Relaxed surfaces of ScTi3Sn7SbO16 (P2/m)

Miller indices refer to the conventional cell with roughly a = 8.5 Å, b = 12.0 Å, c = 8.6 Å, beta = 89.9°. A slab's termination, or an adsorbate's site, needn't be the most stable one. Unless it was free, the lattice is the bulk crystal's, which may come from another functional.

A (10-1) slab (64 O, 4 Sb, 4 Sc, 28 Sn and 12 Ti atoms), relaxed in r2SCAN with the first 32 atoms held:
112
Lattice="11.9607 0 0 0 12.0339 0 0 0 27.1002" pbc="T T F"
Sb 0 2.751 11.509
Sn 3.054 8.91 11.646
Sn 8.907 8.91 11.646
Sn 5.98 2.763 11.652
O 2.963 11.702 11.786
O 8.998 11.702 11.786
O 0 11.992 11.784
O 5.98 11.951 11.809
O 4.49 5.844 12.499
O 7.47 5.844 12.499
O 1.481 5.768 12.59
O 10.48 5.768 12.59
Sn 3.017 4.652 13.408
Sn 8.944 4.652 13.408
Sn 5.98 6.898 13.51
Sn 0 10.656 13.548
Sn 0 6.864 13.552
Sn 5.98 10.622 13.59
Sn 3.017 0.834 13.693
Sn 8.944 0.834 13.693
O 1.481 11.751 14.511
O 10.48 11.751 14.511
O 4.49 11.675 14.601
O 7.47 11.675 14.601
O 0 5.527 15.317
O 5.98 5.568 15.291
O 2.963 5.817 15.315
O 8.998 5.817 15.315
Sn 5.98 2.723 15.448
Sn 3.054 8.609 15.454
Sn 8.907 8.609 15.454
Sb 0 2.735 15.591
Sn 0 4.538 7.901
Sn 5.98 4.439 7.997
Sn 3.048 7.146 7.971
Sn 8.913 7.146 7.971
O 1.489 5.862 8.42
O 10.472 5.862 8.42
O 4.503 5.787 8.501
O 7.458 5.787 8.501
Sn 5.98 9.336 9.179
O 2.961 0.108 9.299
O 8.999 0.108 9.299
Sn 3.044 2.651 9.32
Sn 8.917 2.651 9.32
O 0 11.576 9.288
O 5.98 11.579 9.275
Sb 0 8.992 9.482
O 0 4.353 10.228
O 5.98 4.468 10.232
O 3.108 7.204 10.212
O 8.853 7.204 10.212
Ti 1.495 11.846 10.409
Ti 10.465 11.846 10.409
Ti 4.467 11.874 10.449
Ti 7.494 11.874 10.449
O 4.525 1.823 10.502
O 7.436 1.823 10.502
O 1.441 1.878 10.504
O 10.52 1.878 10.504
Sc 1.54 5.834 10.542
Ti 4.519 5.84 10.538
Ti 7.442 5.84 10.538
Sc 10.42 5.834 10.542
O 1.498 9.796 10.492
O 10.463 9.796 10.492
O 4.432 9.872 10.456
O 7.529 9.872 10.456
O 3.12 4.492 10.625
O 8.84 4.492 10.625
O 5.98 7.053 10.634
O 0 7.307 10.595
O 3.12 0.994 16.476
O 8.84 0.994 16.476
O 0 10.213 16.506
O 5.98 10.466 16.466
O 1.441 3.608 16.597
O 10.52 3.608 16.597
O 4.525 3.662 16.598
O 7.436 3.662 16.598
O 4.432 7.648 16.644
O 7.529 7.648 16.644
O 1.498 7.723 16.609
O 10.463 7.723 16.609
Sc 1.54 11.686 16.558
Ti 4.519 11.679 16.563
Ti 7.442 11.679 16.563
Sc 10.42 11.686 16.558
Ti 4.467 5.646 16.651
Ti 7.494 5.646 16.651
Ti 1.495 5.674 16.691
Ti 10.465 5.674 16.691
O 5.98 1.018 16.868
O 0 1.132 16.872
O 3.108 10.315 16.888
O 8.853 10.315 16.888
Sb 0 8.528 17.619
Sn 3.044 2.835 17.78
Sn 8.917 2.835 17.78
O 2.961 5.378 17.801
O 8.999 5.378 17.801
O 0 5.944 17.812
O 5.98 5.941 17.826
Sn 5.98 8.184 17.921
O 4.503 11.733 18.599
O 7.458 11.733 18.599
O 1.489 11.658 18.681
O 10.472 11.658 18.681
Sn 5.98 1.047 19.104
Sn 3.048 10.374 19.129
Sn 8.913 10.374 19.129
Sn 0 0.948 19.199

A (101) slab (64 O, 4 Sb, 4 Sc, 28 Sn and 12 Ti atoms), relaxed in r2SCAN:
112
Lattice="11.9607 0 0 0 12.2019 0 0 0 26.8587" pbc="T T F"
Sn 3.014 10.767 8.043
Sn 8.947 10.767 8.043
Sn 5.98 1.28 8.073
Sb 0 1.218 8.243
O 1.454 12.139 8.546
O 10.507 12.139 8.546
O 4.465 12.142 8.554
O 7.496 12.142 8.554
O 3.13 5.647 9.005
O 8.831 5.647 9.005
O 0 6.487 8.972
Sn 3.016 3.451 9.058
Sn 8.945 3.451 9.058
O 5.98 6.14 9.05
Sn 0 8.623 9.075
Sn 5.98 9.051 9.226
O 0 1.279 10.243
Ti 4.533 6.013 10.166
Ti 7.428 6.013 10.166
Sc 1.519 6.059 10.198
Sc 10.442 6.059 10.198
O 4.499 8.016 10.225
O 7.461 8.016 10.225
O 2.967 10.778 10.246
O 8.993 10.778 10.246
O 5.98 1.236 10.298
O 1.451 3.952 10.286
O 10.51 3.952 10.286
O 4.496 4.003 10.388
O 7.464 4.003 10.388
O 1.524 8.143 10.399
O 10.437 8.143 10.399
O 5.98 10.803 10.584
Ti 1.554 12.027 10.626
Ti 10.406 12.027 10.626
Ti 4.478 12.149 10.594
Ti 7.482 12.149 10.594
O 2.972 1.088 10.721
O 8.989 1.088 10.721
O 0 10.938 10.75
Sn 0 3.208 11.532
Sn 5.98 3.288 11.61
Sn 3.078 8.673 11.598
Sn 8.883 8.673 11.598
O 5.98 5.795 11.652
O 3.115 6.312 11.685
O 8.846 6.312 11.685
O 0 5.831 11.797
O 4.515 12.084 12.499
O 7.446 12.084 12.499
O 1.484 12.085 12.586
O 10.476 12.085 12.586
Sn 3.076 4.916 13.269
Sn 8.885 4.916 13.269
Sb 0 7.028 13.346
Sn 5.98 7.158 13.295
Sb 0 11.1 13.513
Sn 3.076 1.01 13.589
Sn 8.885 1.01 13.589
Sn 5.98 10.97 13.564
O 1.484 6.043 14.273
O 10.476 6.043 14.273
O 4.515 6.044 14.36
O 7.446 6.044 14.36
O 0 0.096 15.062
O 5.98 0.132 15.207
Sn 5.98 2.638 15.248
O 3.115 11.816 15.174
O 8.846 11.816 15.174
Sn 0 2.718 15.327
Sn 3.078 9.455 15.261
Sn 8.883 9.455 15.261
O 2.972 4.838 16.137
O 8.989 4.838 16.137
O 0 7.191 16.108
Ti 1.554 6.101 16.233
Ti 10.406 6.101 16.233
Ti 4.478 5.979 16.264
Ti 7.482 5.979 16.264
O 5.98 7.326 16.275
O 4.496 1.924 16.47
O 7.464 1.924 16.47
O 1.524 9.985 16.46
O 10.437 9.985 16.46
O 1.451 1.974 16.573
O 10.51 1.974 16.573
O 0 4.648 16.616
O 5.98 4.691 16.56
O 2.967 7.35 16.613
O 8.993 7.35 16.613
O 4.499 10.113 16.634
O 7.461 10.113 16.634
Sc 1.519 12.07 16.66
Ti 4.533 12.116 16.693
Ti 7.428 12.116 16.693
Sc 10.442 12.07 16.66
Sn 5.98 9.078 17.633
Sn 3.016 2.476 17.801
Sn 8.945 2.476 17.801
Sn 0 9.505 17.784
O 5.98 11.988 17.809
O 3.13 0.28 17.854
O 8.831 0.28 17.854
O 0 11.642 17.887
O 1.454 5.989 18.313
O 4.465 5.986 18.305
O 7.496 5.986 18.305
O 10.507 5.989 18.313
Sb 0 4.708 18.616
Sn 5.98 4.647 18.785
Sn 3.014 7.361 18.816
Sn 8.947 7.361 18.816

A (021) slab (96 O, 6 Sb, 6 Sc, 42 Sn and 18 Ti atoms), relaxed in r2SCAN with the first 56 atoms held:
168
Lattice="8.6923 0 0 -0.2342 20.6926 0 0 0 28.7861" pbc="T T F"
O 1.399 1.431 12.344
O 1.399 11.773 12.33
O 2.906 6.629 12.37
O 3.276 9.304 12.397
O 2.747 16.932 12.372
O 3.159 19.619 12.442
O 0.842 4.287 12.541
O 0.84 14.737 12.614
Sn 7.074 20.034 12.624
Sn 3 4.549 12.727
Sn 7.191 9.614 12.728
Sb 2.792 14.985 12.79
Ti 0 2.606 13.154
Ti 4.288 7.759 13.182
Sc -0.117 12.914 13.208
Ti 4.17 18.12 13.162
Sn 7.335 5.813 13.622
Sn 7.164 16.163 13.625
Sn 2.886 0.734 13.655
Sn 2.769 11.049 13.7
O 7.629 1.106 13.795
O 5.138 6.087 13.816
O 4.974 16.424 13.81
O 7.293 3.76 13.994
O 5.669 8.901 13.979
O 7.512 11.304 14.004
O 7.059 14.121 13.993
O 5.594 19.26 14.021
O 1.064 2.499 14.782
O 2.906 4.902 14.807
O 1.282 10.043 14.792
O 2.747 15.236 14.765
O 1.282 20.375 14.793
O 3.437 7.716 14.97
O 0.946 12.697 14.991
O 3.367 18.071 14.976
Sn 5.807 2.754 15.087
Sn 5.689 13.069 15.131
Sn 1.24 7.99 15.164
Sn 1.177 18.332 15.161
Sc 0 0.889 15.578
Ti 4.288 6.044 15.604
Ti -0.117 11.197 15.632
Ti 4.17 16.375 15.625
Sb 5.549 19.51 15.996
Sn 1.384 4.189 16.058
Sn 5.575 9.254 16.059
O 7.733 9.516 16.245
Sn 1.267 14.462 16.162
O 7.501 19.759 16.172
O 5.182 14.877 16.344
O 5.299 4.499 16.389
O 5.669 7.174 16.417
O 7.176 12.372 16.442
O 5.594 17.564 16.414
O 7.176 2.03 16.456
O 3.43 20.275 7.313
O 1.143 4.678 7.429
O 3.246 9.993 7.431
O 1.165 15.165 7.498
O 3.032 2.327 7.734
O 1.236 7.826 7.808
O 3.213 12.732 7.761
Sn 8.505 13.544 7.765
O 1.137 18.032 7.758
Sn 3.256 18.291 7.784
Sn 8.593 3.048 7.86
Sb 3.15 8.095 7.86
Ti 4.09 1.005 8.313
Sn 7.14 19.691 8.331
Sc 0.224 6.238 8.391
Ti 4.061 11.34 8.423
Ti 0.263 16.653 8.417
Sn 7.228 9.36 8.451
Sn 2.851 4.167 8.595
Sn 2.815 14.524 8.711
O 5.757 1.665 8.802
O 7.63 15.057 8.898
O 7.277 7.393 9.011
O 5.732 12.14 9.042
O 7.392 17.734 8.975
O 7.69 4.552 9.099
O 5.277 9.476 9.108
O 5.315 19.572 9.21
O 1.137 13.372 9.607
O 1.24 3.097 9.712
O 3.05 8.291 9.875
O 2.964 18.644 9.892
O 1.052 16.351 10.044
Sn 5.814 16.688 10.041
O 3.416 0.721 10.095
Sn 5.859 6.236 10.109
O 3.313 11.121 10.118
O 1.099 5.847 10.16
Sn 1.294 1.032 10.313
Sn 1.15 11.351 10.329
Sc 8.513 14.767 10.727
Ti 4.301 19.777 10.711
Sn 5.718 2.325 10.799
Ti 8.616 4.379 10.778
Ti 4.386 9.423 10.763
Sb 5.711 12.614 10.941
Sn 1.493 7.66 11.237
Sn 1.423 18.158 11.202
O 7.857 2.677 11.348
O 7.652 12.881 11.268
O 7.27 5.533 11.53
O 5.348 7.956 11.509
O 7.051 15.894 11.54
O 5.797 0.351 11.552
O 5.707 10.713 11.582
O 5.241 18.274 11.594
O 2.869 3.09 17.204
O 2.778 13.452 17.234
O 3.1 16.222 17.192
O 1.29 18.602 17.246
O 3.228 5.847 17.277
O 1.305 8.27 17.256
O 0.719 11.126 17.438
O 0.923 0.922 17.518
Sn 7.082 6.143 17.549
Sn 6.918 16.338 17.584
Sb 2.865 1.189 17.845
Ti 4.189 4.38 18.023
Ti -0.041 9.424 18.008
Sn 2.857 11.478 17.987
Ti 4.04 14.719 18.075
Sc -0.172 19.729 18.059
Sn 7.425 2.452 18.457
Sn 7.281 12.771 18.474
O 7.476 7.956 18.626
O 5.262 2.682 18.668
Sn 2.716 7.567 18.677
O 5.159 13.082 18.692
Sn 2.527 17.808 18.746
O 7.289 18.145 18.742
O 5.526 5.513 18.911
O 5.377 15.852 18.894
O 7.335 10.706 19.074
O 7.439 0.431 19.18
O 3.026 14.923 19.576
O 2.844 1.663 19.744
O 3.298 4.327 19.678
O 0.885 9.252 19.687
O 1.298 6.41 19.775
O 0.949 16.761 19.811
O 0.711 19.439 19.888
O 2.818 12.138 19.985
Sn 5.526 19.971 20.076
Sn 5.724 9.636 20.191
Sn 1.347 4.443 20.335
Ti 4.514 2.463 20.363
Sc 8.351 7.565 20.395
Ti 8.078 17.843 20.369
Ti 4.485 12.798 20.473
Sn 1.201 14.805 20.455
Sb 5.425 5.708 20.926
Sn -0.018 10.755 20.926
Sn 0.071 0.26 21.021
O 5.362 1.071 21.025
O 7.339 5.977 20.978
Sn 5.085 16.205 21.002
O 7.204 16.464 21.028
O 5.543 11.476 21.052
O 7.176 19.331 21.288
O 5.329 3.81 21.355
O 7.432 9.125 21.357
O 4.911 14.22 21.473

A (001) slab (64 O, 4 Sb, 4 Sc, 28 Sn and 12 Ti atoms), relaxed in r2SCAN with the first 60 atoms held:
112
Lattice="8.6923 0 0 0 11.9607 0 0 0 33.3396" pbc="T T F"
O 7.176 1.481 11.781
O 7.293 4.49 11.77
O 7.293 7.47 11.77
O 7.176 10.48 11.781
O 2.864 1.467 13.138
O 2.864 10.494 13.138
Sn 7.282 0 13.235
O 2.906 4.487 13.172
Sn 7.335 5.98 13.229
O 2.906 7.474 13.172
Sn 1.384 3.054 13.313
Sn 1.384 8.907 13.313
O 5.091 0 13.555
O 5.138 5.98 13.565
O 5.299 2.963 13.757
O 5.299 8.998 13.757
Ti 4.288 1.509 14.564
Ti 4.288 4.497 14.564
Ti 4.288 7.464 14.564
Ti 4.288 10.452 14.564
O 3.276 2.963 15.371
O 3.276 8.998 15.371
O 3.484 0 15.573
O 3.437 5.98 15.562
Sn 7.191 3.054 15.815
Sn 7.191 8.907 15.815
Sn 1.294 0 15.893
Sn 1.24 5.98 15.898
O 5.711 1.467 15.99
O 5.669 4.487 15.956
O 5.669 7.474 15.956
O 5.711 10.494 15.99
Sb 5.666 0 17.336
O 1.399 1.481 17.347
O 1.399 10.48 17.347
O 1.282 4.49 17.358
Sn 5.575 5.98 17.447
O 1.282 7.47 17.358
Sn 2.769 3.017 17.547
Sn 2.769 8.944 17.547
O 7.618 0 17.641
O 7.733 5.98 17.768
O 7.512 3.118 17.932
O 7.512 8.842 17.932
Sc 8.575 1.538 18.785
Ti 8.575 4.509 18.785
Ti 8.575 7.452 18.785
Sc 8.575 10.423 18.785
O 0.946 3.118 19.638
O 0.946 8.842 19.638
O 0.725 5.98 19.803
O 0.84 0 19.93
Sn 5.689 3.017 20.023
Sn 5.689 8.944 20.023
Sn 2.883 5.98 20.124
Sb 2.792 0 20.234
O 7.059 1.481 20.223
O 7.176 4.49 20.212
O 7.176 7.47 20.212
O 7.059 10.48 20.223
Sn 0.479 5.98 7.595
Sn 0.96 0 7.664
O 1.238 4.492 8.826
O 1.238 7.469 8.826
O 1.618 1.507 8.958
O 1.618 10.453 8.958
O 8.097 0 9.09
O 7.86 5.98 9.309
Sn 2.703 3.159 9.403
Sn 2.703 8.802 9.403
O 7.56 3.114 9.686
O 7.56 8.847 9.686
Sc 8.646 1.51 10.283
Ti 8.576 4.499 10.302
Ti 8.576 7.461 10.302
Sc 8.646 10.45 10.283
O 1.222 3.136 11.137
O 1.222 8.825 11.137
Sn 5.892 3.004 11.339
Sn 5.892 8.957 11.339
O 0.816 5.98 11.413
O 0.93 0 11.551
Sn 2.911 5.98 11.658
Sb 2.869 0 11.77
O 2.693 1.472 21.585
O 2.749 4.488 21.623
O 2.749 7.472 21.623
O 2.693 10.488 21.585
Sn 7.104 0 21.667
Sn 1.194 3.067 21.737
Sn 7.189 5.98 21.657
Sn 1.194 8.893 21.737
O 4.933 0 22.018
O 5.011 5.98 22.055
O 5.326 2.952 22.367
O 5.326 9.008 22.367
Ti 4.035 1.551 22.995
Ti 4.028 4.506 23.039
Ti 4.028 7.455 23.039
Ti 4.035 10.41 22.995
O 3.129 2.965 23.701
O 3.129 8.995 23.701
Sn 6.77 3.027 24.037
Sn 6.77 8.934 24.037
O 3.337 0 24.126
O 3.329 5.98 24.07
O 5.428 1.464 24.592
O 5.405 4.47 24.559
O 5.405 7.491 24.559
O 5.428 10.497 24.592
Sb 4.652 0 25.608
Sn 4.678 5.98 25.764

A (120) slab (96 O, 6 Sb, 6 Sc, 42 Sn and 18 Ti atoms), relaxed in r2SCAN:
168
Lattice="8.4436 0 0 0.2411 21.1003 0 0 0 28.9366" pbc="T T F"
O 1.46 16.434 7.336
O 1.479 5.802 7.512
O 3.197 0.352 7.552
O 3.278 11.044 7.602
O 1.272 3.078 7.658
O 1.51 13.476 7.708
Sn 1.513 18.383 7.742
Sn 6.669 1.737 7.82
Sn 1.386 7.838 7.787
O 3.48 8.243 8.001
Sn 5.531 13.061 7.978
Sn 5.876 17.445 8.06
O 3.622 18.637 8.146
Sc 0.455 15.087 8.208
Ti 0.493 4.55 8.303
Sn 5.683 6.616 8.409
Sn 1.599 1.257 8.558
Ti 4.213 9.764 8.553
Ti 4.31 20.27 8.556
Sb 1.805 11.864 8.659
O 6.084 19.332 8.824
O 7.139 3.391 8.892
O 7.601 6.132 8.858
O 7.104 13.927 8.912
O 5.89 8.644 9.087
O 7.617 16.787 9.054
O 5.401 0.879 9.236
O 5.522 11.365 9.184
O 1.354 7.687 9.887
O 3.162 12.755 9.906
O 1.398 18.077 9.898
O 2.938 2.145 9.968
O 1.112 4.573 10.066
O 3.411 10.044 10.171
O 1.127 15.201 10.159
O 3.509 20.568 10.204
Sn 3.224 4.193 10.259
Sb 7.195 9.537 10.346
Sn 3.219 14.887 10.307
Sn 7.412 20.166 10.325
Sc 8.489 6.307 10.691
Ti 8.545 16.869 10.657
Ti 4.353 1.043 10.815
Ti 4.503 11.618 10.888
Sn 7.271 3.08 11.027
Sn 7.5 13.624 10.99
Sn 2.905 8.12 11.208
Sn 2.97 18.592 11.188
O 5.344 13.213 11.447
O 5.134 2.713 11.482
O 7.4 7.944 11.504
O 7.582 18.346 11.516
O 7.083 5.048 11.61
O 5.848 10.335 11.603
O 7.268 15.606 11.584
O 5.885 20.902 11.613
O 2.964 3.982 12.392
O 1.624 9.191 12.438
O 3.14 14.49 12.351
O 1.24 17.001 12.421
O 1.67 19.637 12.448
O 1.251 6.377 12.506
O 3.477 1.097 12.649
O 3.633 11.623 12.589
Sn 5.814 16.593 12.708
Sn 1.285 0.616 12.758
Sn 5.685 6.027 12.82
Sn 1.435 11.211 12.85
Ti 0.229 18.486 13.202
Ti 4.292 2.7 13.264
Sc 0.122 8.024 13.306
Ti 4.473 13.313 13.269
Sb 1.552 4.74 13.575
Sn 1.546 15.191 13.569
O 7.839 20.182 13.728
Sn 5.739 20.52 13.657
Sn 5.652 10.091 13.757
O 7.752 9.829 13.977
O 7.247 17.364 14.015
O 5.718 1.563 14.107
O 5.327 4.228 14.063
O 7.155 6.726 14.115
O 5.841 12.167 14.056
O 5.414 14.834 14.051
O 1.409 0.434 14.822
O 2.846 5.597 14.829
O 3.237 2.932 14.874
O 1.558 10.896 14.922
O 3.391 13.427 14.885
O 2.964 16.093 14.881
O 1.053 18.431 14.96
O 0.967 8.078 15.209
Sn 3.154 18.17 15.18
Sn 3.066 7.74 15.28
Sb 7.013 2.421 15.361
Sn 7.26 13.07 15.368
Sc 0.239 20.237 15.63
Ti 4.272 4.46 15.672
Ti 0.133 9.775 15.734
Ti 4.332 14.948 15.667
Sn 2.88 1.133 16.116
Sn 7.37 17.05 16.086
Sn 7.279 6.544 16.179
Sn 2.991 11.667 16.228
O 5.087 6.063 16.287
O 5.172 16.637 16.347
O 7.313 0.783 16.431
O 5.6 3.178 16.544
O 7.135 8.624 16.488
O 7.566 11.26 16.516
O 7.182 19.069 16.498
O 5.665 13.77 16.586
O 1.481 2.112 17.327
O 2.92 7.359 17.323
O 2.958 17.925 17.334
O 1.224 9.914 17.42
O 1.537 12.655 17.352
O 1.405 20.316 17.433
O 3.43 4.447 17.455
O 3.461 15.047 17.489
Sn 5.836 9.668 17.749
Sn 5.9 20.141 17.729
Sn 1.293 4.08 17.909
Sn 1.305 14.636 17.947
Ti 4.302 16.643 18.049
Ti 4.211 6.117 18.122
Sc 0.076 0.853 18.245
Ti 0.26 11.391 18.279
Sn 1.393 8.094 18.612
Sn 5.587 13.373 18.63
Sb 1.61 18.724 18.591
Sn 5.341 2.967 18.678
O 5.297 7.692 18.732
O 7.678 13.059 18.778
O 5.395 18.216 18.765
O 7.452 2.587 18.87
O 5.626 5.015 18.969
O 7.407 10.183 19.039
O 5.644 15.506 19.03
O 7.451 20.573 19.05
O 3.163 6.281 19.7
O 3.283 16.896 19.753
O 2.916 19.617 19.849
O 1.189 11.474 19.882
O 1.425 3.769 20.045
O 1.701 14.333 20.025
O 0.963 1.029 20.079
O 2.722 8.928 20.113
Sb 7.001 16.397 20.277
Sn 6.965 5.904 20.378
Ti 4.496 7.991 20.38
Ti 4.592 18.496 20.383
Sn 2.881 0.544 20.528
Ti 8.071 2.611 20.633
Sc 8.35 13.173 20.729
O 5.183 9.624 20.79
Sn 2.929 10.816 20.877
O 5.325 20.018 20.936
Sn 3.274 15.2 20.959
Sn 1.895 5.423 21.116
Sn 7.292 9.878 21.194
O 7.296 14.785 21.229
Sn 7.419 20.422 21.15
O 7.292 4.082 21.279
O 5.527 17.216 21.335
O 7.085 1.358 21.424
O 5.367 6.808 21.384
O 7.345 11.826 21.601

A (011) slab (64 O, 4 Sb, 4 Sc, 28 Sn and 12 Ti atoms), relaxed in r2SCAN:
112
Lattice="8.6923 0 0 -0.1171 14.6404 0 0 0 29.337" pbc="T T F"
O 3.356 0.701 7.532
O 1.692 8.054 7.58
Sn 1.762 14.257 8.514
Sc 0.238 8.626 8.706
Sn 1.404 3.298 8.822
Sn 2.747 6.819 8.755
O 0.984 10.637 8.9
Sb 2.954 10.677 8.942
Ti 4.264 1.271 8.95
O 7.673 7.064 9.023
O 3.523 3.08 9.128
O 1.304 5.34 9.175
O 2.994 12.646 9.207
O 5.302 14.373 9.179
O 5.877 2.247 9.668
Sn 5.26 4.204 9.817
Sn 7.944 11.616 9.824
O 7.44 9.669 9.899
O 3.118 0.432 10.194
Ti 8.572 6.131 10.319
O 1.277 7.745 10.259
Sn 6.034 8.185 10.379
Ti 4.443 13.369 10.442
Sn 7.244 0.852 10.469
O 7.741 4.46 10.47
O 5.187 11.706 10.516
O 1.193 2.841 10.854
O 2.994 10.191 10.873
O 7.338 7.074 11.591
O 5.67 14.334 11.699
Sn 2.674 1.888 11.992
Ti 8.566 3.756 12.014
Sn 1.499 9.027 11.981
O 0.856 5.487 12.066
Ti 4.379 10.957 12.12
O 3.448 12.769 12.113
O 7.534 2.104 12.211
Sn 2.954 5.646 12.264
O 5.359 9.338 12.34
Sn 1.342 12.958 12.287
O 1.419 0.348 12.602
O 2.975 7.707 12.636
O 7.266 4.539 13.293
O 5.733 11.844 13.299
O 1.084 2.999 13.496
Sn 7.339 6.605 13.617
O 3.272 10.218 13.571
Sb 5.656 13.812 13.607
Sc 8.632 1.265 13.768
Ti 4.333 8.515 13.806
O 7.605 13.988 13.797
O 5.16 6.76 13.879
Sn 5.797 3.206 13.974
Sn 7.2 10.44 14.094
O 2.928 5.271 14.314
O 1.375 12.541 14.288
O 7.2 2.099 15.049
O 5.647 9.369 15.023
Sn 1.375 4.201 15.243
Sn 2.779 11.434 15.363
O 0.97 0.652 15.54
Ti 4.242 6.125 15.531
O 3.415 7.88 15.458
Sc -0.057 13.376 15.569
Sb 2.919 0.828 15.73
Sn 1.236 8.035 15.72
O 5.303 4.422 15.766
O 7.491 11.641 15.841
O 2.842 2.797 16.038
O 1.31 10.102 16.044
O 5.6 6.933 16.701
O 7.156 14.292 16.735
O 3.216 5.302 16.997
Sn 7.233 1.683 17.05
Sn 5.621 8.994 17.073
O 1.041 12.536 17.126
O 5.127 1.872 17.224
Ti 4.196 3.684 17.217
O 7.719 9.153 17.271
Ti 0.009 10.885 17.323
Sn 5.901 12.753 17.345
Sn 7.076 5.614 17.356
O 2.905 0.306 17.638
O 1.237 7.566 17.746
O 5.581 4.449 18.464
O 7.383 11.799 18.483
O 3.388 2.935 18.821
Ti 4.132 1.271 18.895
O 0.834 10.18 18.867
Sn 1.331 13.788 18.868
Sn 2.541 6.456 18.958
Ti 0.003 8.509 19.018
O 7.298 6.895 19.078
O 5.457 14.208 19.143
O 1.135 4.971 19.438
Sn 0.631 3.025 19.513
Sn 3.316 10.437 19.52
O 2.698 12.394 19.669
O 5.581 1.995 20.13
O 3.273 0.267 20.158
O 7.271 9.301 20.162
O 5.052 11.56 20.209
O 0.902 7.577 20.314
Sb 5.622 3.963 20.395
O 7.591 4.003 20.437
Ti 4.311 13.369 20.387
Sn 7.171 11.343 20.515
Sc 8.338 6.015 20.631
Sn 5.829 7.821 20.582
Sn 6.814 0.384 20.823
O 6.883 6.587 21.757
O 5.219 13.94 21.805

A (120) slab (96 O, 6 Sb, 6 Sc, 42 Sn and 18 Ti atoms), relaxed in r2SCAN with the first 56 atoms held:
168
Lattice="8.4436 0 0 0.2411 21.1003 0 0 0 28.9" pbc="T T F"
O 2.909 2.19 12.423
O 1.58 7.553 12.382
O 3.382 10.09 12.434
O 2.996 12.761 12.377
O 1.687 18.002 12.441
O 0.959 4.507 12.491
O 3.513 20.601 12.461
Sn 3.071 4.255 12.742
O 1.079 15.202 12.702
Sn 7.388 20.197 12.739
Sb 7.156 9.573 12.79
Sn 3.192 14.877 12.847
Ti 4.282 1.031 13.209
Sc 0.121 6.288 13.183
Ti 4.403 11.596 13.23
Ti 0.241 16.876 13.238
Sn 7.286 3.087 13.59
Sn 7.407 13.668 13.635
Sn 3.032 8.289 13.673
Sn 3.147 18.795 13.703
O 5.103 2.725 13.906
O 7.433 7.962 13.898
O 5.224 13.243 13.86
O 5.809 10.383 14.013
O 7.238 15.73 14.004
O 7.679 18.415 13.965
O 5.896 20.983 14.011
O 7.105 5.088 14.078
O 1.58 9.232 14.822
O 2.876 3.938 14.887
O 3.03 14.437 14.889
O 1.247 17.005 14.935
O 1.687 19.691 14.896
O 3.461 1.077 15.04
O 1.251 6.358 15.002
O 3.582 11.596 14.994
Sn 5.652 6.031 15.227
Sn 5.779 16.625 15.197
Sn 1.278 0.653 15.265
Sn 1.398 11.233 15.31
Ti 4.282 2.725 15.67
Sc 0.121 8.032 15.717
Ti 4.403 13.289 15.691
Ti 0.241 18.545 15.662
Sb 1.529 4.748 16.11
Sn 5.734 20.544 16.053
Sn 5.613 10.065 16.158
Sn 1.538 15.224 16.161
O 7.846 20.219 16.198
O 7.726 9.814 16.409
O 5.413 14.819 16.439
O 5.689 1.559 16.523
O 5.302 4.23 16.466
O 7.105 6.767 16.518
O 5.776 12.13 16.477
O 7.238 17.419 16.459
O 3.681 9.421 7.283
O 3.801 20.029 7.332
O 1.496 14.898 7.404
O 1.268 4.161 7.504
Sn 3.479 11.424 7.669
O 1.449 11.653 7.668
O 3.339 17.248 7.666
Sn 3.428 0.914 7.83
O 1.319 1.291 7.839
O 3.088 6.689 7.76
Sn 8.448 5.848 7.861
Sb 0.284 16.379 7.928
Ti 4.134 8.034 8.322
Sn 7.34 10.134 8.331
Sc 0.528 13.179 8.302
Ti 4.299 18.621 8.328
Sn 7.499 20.724 8.376
Ti 0.456 2.695 8.459
Sn 3.284 15.412 8.517
Sn 3.005 4.839 8.633
O 5.763 7.275 8.836
O 5.96 17.936 8.825
O 7.309 1.623 8.943
O 7.746 14.997 8.904
O 7.599 4.326 9.059
O 7.405 12.058 9.057
O 5.487 10.018 9.228
O 5.661 20.68 9.23
O 1.489 16.51 9.597
O 1.355 5.839 9.716
O 3.096 0.554 9.921
O 3.215 11.175 9.918
Sn 5.737 2.544 10.106
O 1.225 3.012 10.099
O 3.437 8.332 10.1
O 1.441 13.499 10.106
O 3.567 18.86 10.087
Sn 5.864 13.047 10.185
Sn 1.338 7.899 10.37
Sn 1.456 18.542 10.444
Ti 4.508 9.924 10.735
Ti 8.447 4.536 10.777
Sn 5.627 6.626 10.813
Sc 0.195 15.094 10.825
Sn 5.821 17.263 10.834
Ti 4.653 20.496 10.756
Sb 1.785 11.812 11.123
Sn 1.57 1.131 11.226
O 7.701 6.223 11.268
O 7.109 3.403 11.499
O 7.895 16.946 11.451
O 5.353 0.924 11.604
O 5.808 8.663 11.634
O 5.484 11.416 11.604
O 7.237 13.853 11.555
O 5.899 19.228 11.596
O 1.448 0.467 17.345
O 3.201 2.904 17.296
O 2.876 5.658 17.266
O 3.331 13.397 17.296
O 3.027 16.193 17.304
O 1.576 10.918 17.401
O 1.031 18.475 17.449
O 0.983 8.097 17.632
Sn 7.115 13.189 17.674
Sb 6.899 2.509 17.777
Sn 3.058 7.694 18.087
Ti 0.238 9.784 18.123
Ti 4.273 14.924 18.145
Sn 3.105 18.158 18.066
Sc 0.287 20.326 18.075
Ti 4.176 4.396 18.165
Sn 7.347 6.422 18.53
Sn 7.47 16.879 18.456
Sn 2.82 1.273 18.715
O 7.244 0.822 18.794
O 5.247 5.989 18.8
O 7.46 11.309 18.801
Sn 2.947 11.776 18.794
O 5.359 16.561 18.813
O 5.47 3.145 18.982
O 5.589 13.766 18.979
O 7.329 8.481 19.184
O 7.437 18.91 19.303
O 3.198 4.302 19.672
O 3.265 14.741 19.67
O 1.28 2.263 19.843
O 1.086 9.994 19.841
O 1.376 12.697 19.957
O 1.18 20.424 19.996
O 2.922 7.045 20.064
O 2.966 17.485 20.075
Sn 5.679 9.481 20.267
Ti 8.229 11.626 20.441
Sn 5.642 20.009 20.383
Sn 1.427 14.697 20.524
Sc 8.157 1.141 20.598
Sn 1.345 4.187 20.569
Ti 4.551 6.286 20.578
Ti 4.627 16.799 20.572
Sn 0.237 8.472 21.039
Sb 8.642 19.042 20.973
O 5.597 7.631 21.14
O 7.366 13.03 21.062
Sn 5.257 13.407 21.07
O 7.235 2.667 21.232
Sn 5.205 2.896 21.231
O 5.587 18.173 21.234
O 7.416 10.159 21.396
O 7.43 20.523 21.496
O 5.004 4.899 21.617
O 5.125 15.392 21.568
